Relaxed structures from a DFT study of interstitial S inside the layer in free-standing monolayer MoSSe (Janus 2H)

They can include metastable forms and reference structures, such as a clean host or a free molecule. Learned potentials proposed many of the starting structures, and made any amorphous part.

A slab (Mo36S37Se36, charge +2), relaxed in HSE06:
109
Lattice="19.289 0 0 -9.6445 16.7047 0 0 0 19" pbc="T T F"
Se 9.645 1.86 7.843
Se 0 1.97 7.823
Se 4.834 4.641 7.844
Se 8.042 4.635 7.843
Se 11.247 4.635 7.843
Se 14.456 4.641 7.844
Se -1.62 4.67 7.847
Se 1.621 4.67 7.847
Se -3.216 7.422 7.829
Se 0 7.43 7.824
Se 3.216 7.422 7.829
Se 6.433 7.411 7.844
Se 12.856 7.411 7.844
Se -4.801 10.179 7.847
Se -1.6 10.202 7.823
Se 1.601 10.202 7.824
Se 4.802 10.179 7.847
Se -6.329 12.932 7.823
Se 6.329 12.932 7.823
Se -3.181 12.986 7.846
Se 0 12.992 7.828
Se 3.181 12.986 7.847
Se -1.599 15.783 7.843
Se 1.6 15.783 7.843
Se 3.226 1.871 7.883
Se 6.435 1.857 7.857
Se 12.854 1.857 7.857
Se 16.063 1.871 7.883
Se 9.645 7.416 7.858
Se 8.029 10.188 7.883
Se 11.261 10.188 7.883
Se -4.802 15.776 7.882
Se 4.802 15.776 7.883
Se 9.645 12.92 7.967
Se -7.976 15.81 7.966
Se 7.976 15.81 7.967
Mo 9.645 0.005 9.53
Mo 4.835 2.803 9.546
Mo 8.044 2.786 9.533
Mo 11.246 2.786 9.533
Mo 14.454 2.804 9.546
Mo 0 5.596 9.524
Mo 3.228 5.584 9.527
Mo 6.436 5.563 9.531
Mo 9.645 5.559 9.533
Mo 12.854 5.563 9.531
Mo 16.062 5.585 9.526
Mo 4.813 8.33 9.527
Mo 8.025 8.328 9.547
Mo 11.265 8.328 9.547
Mo 14.477 8.33 9.526
Mo -1.604 8.352 9.512
Mo 1.604 8.352 9.512
Mo -3.189 11.12 9.523
Mo 0 11.131 9.512
Mo 3.19 11.12 9.523
Mo -1.585 13.92 9.526
Mo 1.585 13.92 9.526
Mo -3.19 16.703 9.546
Mo 3.19 16.703 9.546
Mo 3.289 0.04 9.597
Mo 16.001 0.04 9.597
Mo 0 0.324 9.629
Mo -1.604 2.842 9.559
Mo 1.604 2.842 9.559
Mo 9.645 11.049 9.597
Mo -6.375 11.107 9.559
Mo 6.376 11.107 9.559
Mo -7.754 13.755 9.629
Mo 7.755 13.755 9.629
Mo -4.771 13.886 9.558
Mo 4.772 13.886 9.559
S 9.645 14.847 9.744
S -3.204 7.428 11.043
S 0 7.442 11.038
S 3.205 7.428 11.043
S -1.59 10.197 11.037
S 1.591 10.197 11.038
S 0 12.979 11.042
S 3.239 1.913 11.079
S 6.448 1.864 11.056
S 9.645 1.858 11.051
S 12.842 1.864 11.056
S 16.05 1.914 11.079
S 8.041 4.636 11.051
S 11.249 4.636 11.051
S -1.62 4.703 11.054
S 1.62 4.703 11.054
S 4.832 4.658 11.054
S 14.457 4.658 11.054
S 6.417 7.404 11.054
S 9.645 7.401 11.057
S 12.872 7.404 11.054
S -4.771 10.163 11.054
S 4.772 10.163 11.054
S 7.998 10.156 11.08
S 11.292 10.156 11.079
S -3.152 12.969 11.053
S 3.152 12.969 11.054
S -4.758 15.765 11.079
S -1.585 15.773 11.053
S 1.585 15.773 11.053
S 4.758 15.766 11.079
S 0 2.067 11.177
S 9.645 12.845 11.161
S -6.245 12.884 11.176
S 6.245 12.884 11.177
S -7.91 15.847 11.161
S 7.911 15.847 11.161

A slab (Mo36S37Se36, charge +1, net moment 1 μB), relaxed in HSE06:
109
Lattice="19.289 0 0 -9.6445 16.7047 0 0 0 19" pbc="T T F"
Se 9.648 1.858 7.746
Se 8.042 4.639 7.746
Se 11.254 4.639 7.746
Se 3.208 1.854 7.849
Se 6.426 1.852 7.776
Se 12.869 1.852 7.776
Se 16.087 1.854 7.849
Se -1.607 4.641 7.796
Se 1.613 4.641 7.796
Se 4.826 4.64 7.761
Se 14.469 4.64 7.761
Se -3.211 7.425 7.753
Se 0.003 7.423 7.753
Se 3.217 7.425 7.753
Se 6.433 7.424 7.761
Se 9.648 7.432 7.776
Se 12.862 7.424 7.761
Se -4.82 10.206 7.796
Se -1.605 10.209 7.753
Se 1.611 10.209 7.753
Se 4.826 10.206 7.796
Se 8.037 10.218 7.849
Se 11.258 10.218 7.849
Se -3.21 12.994 7.796
Se 0.003 12.992 7.753
Se 3.216 12.994 7.796
Se -4.826 15.769 7.849
Se -1.604 15.777 7.761
Se 1.611 15.777 7.761
Se 4.832 15.769 7.849
Se 0.003 1.885 7.86
Se -6.402 12.978 7.86
Se 6.408 12.978 7.86
Se 9.647 12.988 8.084
Se -8.03 15.779 8.084
Se 8.036 15.779 8.084
Mo 9.648 0.004 9.438
Mo 8.048 2.788 9.436
Mo 11.248 2.788 9.436
Mo 6.437 5.566 9.438
Mo 9.648 5.56 9.436
Mo 12.859 5.566 9.438
Mo -1.6 8.355 9.437
Mo 1.606 8.355 9.437
Mo 0.003 11.132 9.437
Mo 6.468 -0.001 9.474
Mo 12.827 -0.001 9.474
Mo -1.602 2.845 9.54
Mo 1.609 2.845 9.54
Mo 4.842 2.815 9.474
Mo 14.453 2.815 9.474
Mo -3.223 5.588 9.451
Mo 0.003 5.598 9.463
Mo 3.229 5.588 9.451
Mo -4.807 8.333 9.451
Mo 4.813 8.333 9.451
Mo 8.022 8.322 9.474
Mo 11.273 8.322 9.474
Mo -6.373 11.108 9.54
Mo -3.186 11.121 9.463
Mo 3.192 11.121 9.463
Mo 6.379 11.108 9.54
Mo -4.768 13.889 9.54
Mo -1.582 13.92 9.451
Mo 1.588 13.92 9.451
Mo 4.774 13.889 9.54
Mo 3.323 0.061 9.593
Mo 15.972 0.061 9.593
Mo 9.648 11.015 9.593
Mo 0.003 0.311 9.738
Mo -7.765 13.765 9.738
Mo 7.771 13.765 9.738
S 9.647 14.849 10.237
S 6.465 1.875 10.971
S 9.648 1.863 10.952
S 12.83 1.875 10.972
S 3.276 1.956 11.044
S 16.02 1.956 11.044
S 8.046 4.637 10.952
S 11.249 4.637 10.952
S -1.623 4.728 11
S 1.629 4.728 11
S 4.843 4.672 10.972
S 14.452 4.672 10.972
S -3.2 7.431 10.966
S 3.207 7.431 10.966
S 6.414 7.393 10.973
S 9.648 7.387 10.972
S 12.881 7.393 10.972
S 0.003 7.451 10.966
S -4.752 10.148 11
S 4.758 10.148 11
S 7.983 10.108 11.044
S 11.312 10.109 11.044
S -1.581 10.195 10.966
S 1.587 10.195 10.966
S -3.126 12.965 11
S 0.003 12.979 10.966
S 3.132 12.965 11
S -4.704 15.777 11.044
S -1.568 15.776 10.972
S 1.574 15.776 10.972
S 4.71 15.777 11.044
S 0.003 2.125 11.193
S -6.194 12.858 11.193
S 6.2 12.858 11.193
S 9.647 12.672 11.253
S -7.756 15.937 11.253
S 7.762 15.937 11.254

A slab (Mo36S37Se36, charge -1, net moment 1 μB), relaxed in r2SCAN+rVV10:
109
Lattice="19.4219 0 0 -9.7109 16.8198 0 0 0 19" pbc="T T F"
Se 6.454 1.863 7.732
Se 9.706 1.869 7.686
Se 12.963 1.864 7.724
Se 4.843 4.679 7.728
Se 8.087 4.685 7.691
Se 11.333 4.681 7.683
Se 14.59 4.673 7.711
Se -3.217 7.473 7.725
Se 0.006 7.461 7.743
Se 3.233 7.478 7.74
Se 6.47 7.499 7.729
Se 9.713 7.508 7.731
Se 12.975 7.477 7.709
Se -1.62 10.279 7.739
Se 1.623 10.28 7.743
Se -0.005 13.074 7.731
Se -1.629 15.874 7.721
Se 1.617 15.875 7.718
Se 3.207 1.858 7.845
Se 16.218 1.862 7.835
Se -1.598 4.638 7.797
Se 1.612 4.638 7.803
Se -4.857 10.296 7.79
Se 4.863 10.301 7.792
Se 11.382 10.289 7.801
Se -3.268 13.085 7.796
Se 3.259 13.089 7.799
Se -4.884 15.864 7.842
Se 4.87 15.871 7.831
Se 0.004 1.806 7.945
Se 8.082 10.334 7.859
Se -6.524 13.106 7.941
Se 6.495 13.107 7.931
Se 9.694 13.098 8.218
Se -8.132 15.855 8.212
Se 8.119 15.867 8.19
Mo 6.515 0.001 9.444
Mo 9.707 0.005 9.393
Mo 12.898 0.005 9.438
Mo 4.877 2.845 9.448
Mo 8.099 2.815 9.383
Mo 11.32 2.814 9.377
Mo 14.548 2.848 9.436
Mo -3.239 5.622 9.43
Mo 3.245 5.624 9.442
Mo 6.476 5.612 9.4
Mo 9.715 5.606 9.381
Mo 12.959 5.6 9.387
Mo -4.827 8.384 9.427
Mo -1.608 8.409 9.426
Mo 1.612 8.41 9.431
Mo 4.84 8.4 9.442
Mo 8.071 8.384 9.449
Mo 11.385 8.37 9.434
Mo -0.003 11.206 9.428
Mo -1.601 14.015 9.434
Mo 1.588 14.018 9.432
Mo 0.004 5.628 9.469
Mo -3.205 11.194 9.463
Mo 3.207 11.192 9.467
Mo 3.382 0.083 9.614
Mo 16.03 0.093 9.601
Mo -1.615 2.851 9.57
Mo 1.62 2.851 9.576
Mo 9.802 10.982 9.604
Mo -6.412 11.173 9.562
Mo 6.38 11.214 9.571
Mo -4.811 13.989 9.569
Mo 4.798 14.014 9.57
Mo -0.006 0.265 9.895
Mo -7.863 13.868 9.889
Mo 7.817 13.916 9.882
S 9.692 14.929 10.761
S 6.521 1.898 10.938
S 9.711 1.885 10.902
S 12.902 1.903 10.929
S 8.106 4.676 10.905
S 11.325 4.673 10.899
S 14.544 4.708 10.943
S 9.725 7.436 10.93
S 12.985 7.421 10.941
S -1.574 15.894 10.946
S 1.568 15.896 10.943
S 4.887 4.713 10.954
S -1.642 4.765 11.01
S 1.644 4.764 11.016
S 6.461 7.444 10.953
S -3.22 7.474 10.954
S 0.001 7.5 10.969
S 3.227 7.48 10.961
S -4.769 10.2 11.004
S 4.77 10.212 11.019
S 8.032 10.173 11.034
S -1.59 10.26 10.966
S 1.587 10.263 10.969
S -3.141 13.052 11.008
S -0.004 13.073 10.955
S 3.13 13.06 11.003
S 3.334 1.994 11.062
S 16.087 1.999 11.051
S 11.449 10.102 11.076
S -4.7 15.901 11.056
S 4.692 15.918 11.053
S 0 2.146 11.265
S 9.741 12.602 11.295
S -6.227 12.931 11.254
S 6.206 12.963 11.26
S -7.707 16.109 11.317
S 7.697 16.13 11.31

A slab (Mo36S37Se36, charge -1, net moment 1 μB), relaxed in r2SCAN+rVV10:
109
Lattice="19.4219 0 0 -9.7109 16.8198 0 0 0 19" pbc="T T F"
Se -7.749 15.688 7.523
Se -1.629 4.786 7.723
Se -3.256 7.502 7.719
Se 0.007 7.515 7.711
Se 3.252 7.476 7.721
Se 6.491 7.466 7.746
Se -4.857 10.27 7.725
Se -1.618 10.283 7.691
Se 1.618 10.279 7.687
Se 4.862 10.265 7.721
Se -3.204 13.064 7.705
Se -0.003 13.08 7.69
Se 3.207 13.057 7.71
Se 4.754 15.839 7.722
Se -1.612 15.892 7.725
Se 1.587 15.89 7.718
Se 6.451 1.874 7.781
Se 9.714 1.886 7.753
Se 12.979 1.878 7.78
Se 4.845 4.637 7.783
Se 14.574 4.642 7.781
Se 1.619 4.707 7.766
Se 8.093 4.669 7.761
Se 11.336 4.669 7.765
Se 9.714 7.477 7.761
Se 12.936 7.465 7.753
Se 8.118 10.305 7.782
Se 11.315 10.296 7.78
Se -6.426 13.037 7.798
Se 6.444 13.063 7.766
Se -4.793 15.868 7.799
Se 3.164 1.814 7.896
Se 16.245 1.836 7.902
Se 9.723 13.172 7.893
Se -0.007 1.926 7.984
Se 8.045 15.862 7.987
Mo 6.475 5.605 9.448
Mo -3.246 5.68 9.443
Mo -0.006 5.713 9.447
Mo 3.239 5.651 9.448
Mo -4.853 8.42 9.424
Mo -1.617 8.446 9.398
Mo 1.624 8.443 9.398
Mo 4.856 8.41 9.417
Mo 8.095 8.41 9.448
Mo -3.212 11.203 9.404
Mo 0.001 11.214 9.382
Mo 3.212 11.193 9.397
Mo 6.436 11.189 9.447
Mo -4.754 13.958 9.448
Mo -1.597 14.001 9.403
Mo 1.589 13.999 9.397
Mo 4.762 13.97 9.446
Mo -0.007 16.814 9.423
Mo 3.17 16.792 9.442
Mo 4.856 2.786 9.502
Mo 8.096 2.803 9.454
Mo 11.334 2.8 9.454
Mo 14.584 2.794 9.493
Mo -1.592 3.115 9.539
Mo 9.713 5.606 9.45
Mo 12.953 5.605 9.455
Mo 11.331 8.408 9.454
Mo -6.435 11.158 9.465
Mo 9.728 11.221 9.5
Mo 6.22 16.644 9.537
Mo -3.17 16.814 9.465
Mo 1.628 2.987 9.574
Mo 7.942 13.916 9.57
Mo -7.922 14.026 9.554
Mo -6.396 16.667 9.556
Mo 18.414 0.587 9.904
S -8.73 16.256 9.859
S -3.236 7.541 10.949
S 3.237 7.524 10.945
S 0.006 7.573 10.944
S -1.598 10.291 10.925
S 1.602 10.289 10.923
S 4.814 10.255 10.944
S 3.157 13.03 10.943
S 0.001 13.06 10.924
S 1.564 15.853 10.948
S 3.223 1.835 11.013
S 16.282 1.815 10.991
S 6.498 1.866 10.996
S 9.715 1.858 10.963
S 12.942 1.851 10.98
S 4.852 4.688 10.977
S 8.094 4.675 10.971
S 11.331 4.671 10.973
S 14.579 4.687 10.981
S -1.638 4.918 11.047
S 1.63 4.856 11.03
S 6.467 7.48 10.958
S 9.71 7.473 10.971
S 12.96 7.479 10.964
S -4.804 10.255 10.96
S 8.077 10.274 10.976
S 11.344 10.26 10.996
S -6.327 12.974 10.996
S -3.154 13.035 10.96
S 6.322 12.981 11.027
S 9.734 13.112 11.012
S -4.687 15.812 10.997
S 4.635 15.781 11.045
S -1.57 15.853 10.96
S 0.001 2.283 11.244
S 7.733 15.68 11.238
S -7.597 15.598 11.477

A slab (Mo36S37Se36, charge -1, net moment 3 μB), relaxed in r2SCAN+rVV10:
109
Lattice="19.4219 0 0 -9.7109 16.8198 0 0 0 19" pbc="T T F"
Se -7.762 15.696 7.53
Se 9.716 1.888 7.734
Se 1.62 4.719 7.738
Se 8.095 4.67 7.743
Se 11.339 4.669 7.746
Se -1.625 4.783 7.703
Se -3.257 7.501 7.698
Se 0.004 7.518 7.687
Se 3.252 7.481 7.696
Se 6.493 7.467 7.724
Se 9.716 7.477 7.743
Se 12.936 7.464 7.734
Se -4.86 10.271 7.707
Se -1.621 10.286 7.668
Se 1.615 10.283 7.661
Se 4.86 10.265 7.696
Se -3.207 13.067 7.686
Se -0.006 13.084 7.668
Se 3.204 13.06 7.687
Se 6.435 13.06 7.738
Se 4.758 15.838 7.703
Se -1.613 15.896 7.707
Se 1.588 15.893 7.698
Se 6.452 1.877 7.763
Se 12.984 1.878 7.764
Se 4.847 4.639 7.763
Se 14.578 4.639 7.764
Se 8.119 10.305 7.763
Se 11.313 10.297 7.763
Se -6.43 13.041 7.785
Se -4.797 15.871 7.785
Se 3.166 1.815 7.888
Se 16.255 1.83 7.889
Se 9.723 13.173 7.888
Se 0.008 1.918 7.984
Se 8.055 15.857 7.984
Mo 6.54 -0.001 9.449
Mo 8.097 2.804 9.436
Mo 11.337 2.801 9.437
Mo 6.476 5.608 9.428
Mo 9.716 5.606 9.432
Mo 12.955 5.604 9.437
Mo -3.243 5.678 9.423
Mo -0.005 5.718 9.426
Mo 3.239 5.661 9.425
Mo -4.853 8.419 9.404
Mo -1.619 8.448 9.375
Mo 1.623 8.447 9.373
Mo 4.855 8.412 9.393
Mo 8.094 8.411 9.428
Mo 11.332 8.408 9.436
Mo -6.438 11.16 9.449
Mo -3.213 11.206 9.383
Mo -0.001 11.216 9.358
Mo 3.209 11.194 9.373
Mo 6.43 11.187 9.425
Mo -4.753 13.959 9.432
Mo -1.598 14.002 9.383
Mo 1.586 14.001 9.375
Mo 4.758 13.968 9.426
Mo -0.005 16.816 9.404
Mo 3.174 16.792 9.423
Mo 4.862 2.79 9.486
Mo 14.589 2.792 9.475
Mo -1.585 3.119 9.521
Mo 9.727 11.217 9.486
Mo -7.917 14.026 9.548
Mo 6.219 16.635 9.521
Mo -6.393 16.666 9.548
Mo 1.648 3.022 9.559
Mo 7.92 13.884 9.559
Mo 18.406 0.588 9.897
S -8.735 16.258 9.861
S 9.717 1.859 10.945
S -3.235 7.54 10.928
S 3.237 7.532 10.921
S 6.465 7.482 10.936
S 12.961 7.478 10.945
S 0.005 7.58 10.921
S -4.803 10.254 10.94
S -1.598 10.293 10.903
S 1.6 10.291 10.899
S 4.808 10.253 10.921
S -3.152 13.035 10.942
S 3.151 13.029 10.921
S -0.001 13.06 10.903
S -1.569 15.855 10.94
S 1.565 15.854 10.928
S 3.224 1.842 10.995
S 16.295 1.807 10.977
S 6.501 1.869 10.982
S 12.946 1.851 10.962
S 4.853 4.696 10.957
S 8.095 4.677 10.952
S 11.334 4.672 10.956
S 14.583 4.686 10.962
S -1.634 4.918 11.03
S 1.634 4.881 11.019
S 9.71 7.473 10.952
S 8.072 10.272 10.957
S 11.345 10.258 10.982
S -6.322 12.972 10.984
S 6.303 12.967 11.019
S 9.729 13.11 10.995
S -4.682 15.811 10.984
S 4.636 15.778 11.03
S 0.018 2.289 11.217
S 7.739 15.663 11.217
S -7.594 15.6 11.47

A slab (Mo36S37Se36, charge -1, net moment 1 μB), relaxed in HSE06:
109
Lattice="19.289 0 0 -9.6445 16.7047 0 0 0 19" pbc="T T F"
Se 6.405 1.849 7.745
Se 9.635 1.857 7.698
Se 12.87 1.851 7.736
Se 4.809 4.647 7.741
Se 11.252 4.649 7.696
Se 14.489 4.635 7.723
Se 8.029 4.655 7.706
Se -3.193 7.415 7.734
Se 12.89 7.417 7.721
Se 6.427 7.451 7.743
Se 9.644 7.46 7.749
Se -1.609 10.204 7.746
Se -0.01 12.983 7.738
Se -1.622 15.765 7.731
Se 1.6 15.767 7.729
Se 16.105 1.845 7.848
Se -1.587 4.6 7.807
Se 1.601 4.602 7.815
Se 0.007 7.404 7.751
Se 3.212 7.424 7.751
Se -4.818 10.22 7.799
Se 1.609 10.206 7.75
Se 4.824 10.23 7.802
Se 11.319 10.206 7.803
Se -3.25 12.993 7.805
Se 3.228 12.999 7.809
Se 4.831 15.762 7.845
Se 3.181 1.841 7.859
Se 8.026 10.274 7.882
Se 6.442 13.019 7.949
Se -4.855 15.751 7.855
Se 0.002 1.785 7.96
Se -6.485 13.01 7.954
Se 9.618 13.005 8.242
Se -8.085 15.736 8.229
Se 8.064 15.751 8.211
Mo 9.635 0.006 9.396
Mo 12.804 0.005 9.442
Mo 8.04 2.795 9.388
Mo 11.238 2.794 9.382
Mo 14.447 2.825 9.44
Mo -3.215 5.578 9.432
Mo 3.222 5.584 9.446
Mo 6.429 5.577 9.407
Mo 9.647 5.568 9.387
Mo 12.871 5.557 9.391
Mo -4.789 8.32 9.428
Mo -1.595 8.345 9.426
Mo 4.805 8.342 9.446
Mo 11.316 8.304 9.44
Mo 1.599 8.35 9.432
Mo -0.005 11.126 9.427
Mo -1.594 13.917 9.434
Mo 1.568 13.92 9.433
Mo -3.177 16.702 9.448
Mo 4.839 2.825 9.453
Mo 0.003 5.587 9.471
Mo 8.012 8.329 9.457
Mo -3.18 11.114 9.463
Mo 3.176 11.115 9.468
Mo 3.354 0.077 9.617
Mo 15.918 0.089 9.606
Mo -1.606 2.829 9.574
Mo 1.606 2.829 9.581
Mo 9.769 10.888 9.608
Mo -6.359 11.087 9.565
Mo 6.313 11.146 9.579
Mo -4.78 13.887 9.572
Mo 4.75 13.918 9.574
Mo -0.007 0.261 9.902
Mo -7.808 13.764 9.893
Mo 7.743 13.82 9.89
S 9.618 14.816 10.748
S 6.473 1.883 10.935
S 9.641 1.871 10.899
S 12.809 1.889 10.926
S 8.049 4.644 10.904
S 11.247 4.64 10.897
S 14.446 4.671 10.94
S -3.194 7.417 10.948
S 9.659 7.387 10.927
S 12.905 7.362 10.938
S -0.01 12.98 10.949
S -1.567 15.782 10.942
S 1.55 15.786 10.939
S 15.973 1.982 11.048
S -1.63 4.73 11.006
S 1.631 4.731 11.012
S 4.851 4.68 10.952
S 0.001 7.446 10.963
S 3.202 7.428 10.957
S 6.415 7.396 10.953
S -4.727 10.122 10.999
S 4.723 10.141 11.02
S 7.976 10.118 11.026
S -1.578 10.184 10.959
S 1.571 10.189 10.963
S -3.12 12.958 11.002
S 3.095 12.968 10.999
S 3.309 1.975 11.058
S 11.391 10.018 11.086
S -4.672 15.79 11.052
S 4.652 15.812 11.05
S -0.003 2.138 11.263
S 9.673 12.514 11.282
S -6.177 12.83 11.251
S 6.136 12.873 11.264
S -7.666 15.988 11.304
S 7.648 16.015 11.303

A slab (Mo36S37Se36, charge -1, net moment 3 μB), relaxed in HSE06:
109
Lattice="19.289 0 0 -9.6445 16.7047 0 0 0 19" pbc="T T F"
Se -7.695 15.579 7.549
Se 9.649 1.876 7.74
Se 8.039 4.637 7.748
Se -1.615 4.749 7.712
Se 1.607 4.686 7.744
Se -3.238 7.447 7.7
Se 3.23 7.429 7.696
Se 6.449 7.413 7.727
Se 9.648 7.424 7.748
Se 12.845 7.41 7.74
Se 0.002 7.466 7.687
Se -4.83 10.199 7.71
Se -1.612 10.214 7.665
Se 1.603 10.211 7.658
Se 4.826 10.193 7.696
Se -3.184 12.975 7.685
Se -0.007 12.994 7.665
Se 3.18 12.97 7.687
Se 6.39 12.97 7.744
Se 4.724 15.729 7.712
Se -1.603 15.789 7.71
Se 1.576 15.785 7.7
Se 6.406 1.864 7.769
Se 12.897 1.867 7.775
Se 4.813 4.604 7.771
Se 11.261 4.635 7.753
Se 14.476 4.603 7.775
Se 8.064 10.234 7.771
Se 11.233 10.225 7.769
Se -6.384 12.949 7.792
Se -4.762 15.759 7.792
Se 3.14 1.8 7.906
Se 16.146 1.815 7.911
Se 9.656 13.085 7.906
Se 0.005 1.893 8.024
Se 8.008 15.754 8.024
Mo -0.003 11.138 9.347
Mo 8.041 2.785 9.434
Mo 11.258 2.781 9.436
Mo -3.223 5.643 9.422
Mo 3.218 5.626 9.422
Mo 6.431 5.569 9.424
Mo 9.648 5.566 9.429
Mo 12.865 5.565 9.436
Mo -0.007 5.686 9.423
Mo 11.253 8.349 9.434
Mo -4.821 8.361 9.399
Mo -1.609 8.392 9.367
Mo 1.61 8.39 9.363
Mo 4.82 8.354 9.386
Mo 8.038 8.351 9.424
Mo -6.394 11.081 9.446
Mo -3.19 11.127 9.375
Mo 3.184 11.115 9.363
Mo 6.381 11.104 9.422
Mo -4.713 13.858 9.428
Mo -1.587 13.903 9.375
Mo 1.572 13.903 9.366
Mo 4.717 13.868 9.423
Mo -3.149 16.702 9.446
Mo -0.006 16.699 9.399
Mo 3.146 16.675 9.422
Mo 4.83 2.769 9.487
Mo 14.486 2.773 9.481
Mo -1.577 3.106 9.53
Mo 9.661 11.137 9.487
Mo 6.166 16.518 9.53
Mo 1.639 3.014 9.569
Mo 7.854 13.778 9.568
Mo -7.853 13.924 9.553
Mo -6.341 16.543 9.553
Mo 18.263 0.592 9.932
S -8.668 16.141 9.89
S 9.648 1.843 10.935
S 8.039 4.644 10.942
S 11.253 4.639 10.948
S 4.819 4.667 10.947
S 6.418 7.431 10.924
S 9.642 7.421 10.942
S 12.872 7.427 10.935
S -3.212 7.493 10.916
S 0.004 7.535 10.907
S 3.213 7.485 10.907
S -4.767 10.182 10.926
S -1.587 10.222 10.886
S 1.586 10.221 10.882
S 4.768 10.18 10.907
S 8.013 10.198 10.947
S -3.123 12.94 10.928
S 3.121 12.934 10.907
S -0.002 12.968 10.886
S -1.557 15.742 10.926
S 1.549 15.74 10.915
S 3.204 1.826 10.99
S 12.852 1.834 10.955
S 16.189 1.79 10.983
S 6.459 1.854 10.974
S 14.482 4.658 10.955
S -1.623 4.9 11.023
S 1.623 4.866 11.015
S 11.268 10.184 10.974
S -6.264 12.875 10.977
S 6.242 12.866 11.015
S 9.665 13.017 10.99
S -4.638 15.692 10.977
S 4.59 15.66 11.023
S 0.016 2.3 11.22
S 7.661 15.541 11.22
S -7.528 15.483 11.451

A slab (Mo36S37Se36, charge -1, net moment 1 μB), relaxed in HSE06:
109
Lattice="19.289 0 0 -9.6445 16.7047 0 0 0 19" pbc="T T F"
Se -7.687 15.575 7.545
Se 9.649 1.875 7.749
Se -1.617 4.746 7.722
Se -3.237 7.446 7.71
Se 3.231 7.427 7.707
Se 6.449 7.414 7.736
Se 12.844 7.412 7.749
Se 0.004 7.462 7.697
Se -4.828 10.198 7.718
Se -1.609 10.212 7.675
Se 1.606 10.209 7.669
Se 4.829 10.196 7.708
Se -3.18 12.972 7.694
Se -0.004 12.992 7.675
Se 3.183 12.969 7.698
Se 4.721 15.731 7.724
Se -1.6 15.786 7.717
Se 1.577 15.785 7.711
Se 6.407 1.863 7.777
Se 12.893 1.868 7.785
Se 4.812 4.603 7.779
Se 8.039 4.638 7.756
Se 11.259 4.637 7.762
Se 14.473 4.604 7.784
Se 1.608 4.678 7.759
Se 9.648 7.426 7.756
Se 8.065 10.238 7.779
Se 11.234 10.228 7.778
Se -6.38 12.947 7.798
Se 6.397 12.977 7.759
Se -4.756 15.756 7.797
Se 3.141 1.798 7.906
Se 16.136 1.819 7.919
Se 9.656 13.09 7.91
Se -0.002 1.891 8.03
Se 7.996 15.765 8.024
Mo 8.04 2.785 9.441
Mo 11.255 2.782 9.445
Mo -3.225 5.642 9.431
Mo 3.219 5.621 9.431
Mo 6.431 5.568 9.433
Mo 9.646 5.568 9.438
Mo 12.863 5.567 9.445
Mo -0.007 5.681 9.432
Mo -4.82 8.361 9.408
Mo -1.608 8.389 9.376
Mo 1.611 8.387 9.374
Mo 4.822 8.354 9.396
Mo 8.038 8.353 9.433
Mo 11.253 8.35 9.442
Mo -3.188 11.125 9.384
Mo 0 11.136 9.357
Mo 3.186 11.116 9.374
Mo 6.387 11.109 9.432
Mo -4.711 13.857 9.435
Mo -1.584 13.903 9.384
Mo 1.574 13.902 9.377
Mo 4.719 13.869 9.434
Mo -0.007 16.699 9.409
Mo 3.143 16.677 9.433
Mo 4.828 2.767 9.492
Mo 14.481 2.776 9.492
Mo -1.582 3.098 9.54
Mo -6.391 11.081 9.454
Mo 9.661 11.142 9.494
Mo 6.165 16.524 9.542
Mo -3.146 16.699 9.453
Mo 1.631 2.991 9.574
Mo 7.864 13.802 9.578
Mo -7.852 13.924 9.556
Mo -6.339 16.544 9.553
Mo 18.264 0.583 9.943
S -8.665 16.136 9.888
S 9.646 1.843 10.944
S 6.419 7.431 10.933
S 12.872 7.429 10.944
S -3.212 7.492 10.925
S 0.005 7.53 10.917
S 3.214 7.481 10.917
S -4.766 10.181 10.936
S -1.585 10.22 10.896
S 1.588 10.219 10.893
S 4.773 10.182 10.917
S -3.122 12.939 10.936
S 3.124 12.934 10.918
S 0 12.967 10.896
S -1.556 15.741 10.936
S 1.548 15.74 10.926
S 3.206 1.821 10.998
S 12.847 1.836 10.966
S 16.179 1.794 10.993
S 6.458 1.853 10.979
S 8.038 4.645 10.951
S 11.251 4.641 10.957
S 4.819 4.663 10.955
S 14.479 4.661 10.965
S -1.625 4.897 11.03
S 1.621 4.85 11.017
S 9.641 7.422 10.951
S 8.016 10.201 10.956
S 11.268 10.187 10.98
S -6.264 12.876 10.983
S 6.253 12.876 11.019
S 9.668 13.02 11
S -4.639 15.693 10.981
S 4.587 15.662 11.033
S 0.006 2.298 11.233
S 7.655 15.548 11.244
S -7.526 15.484 11.455
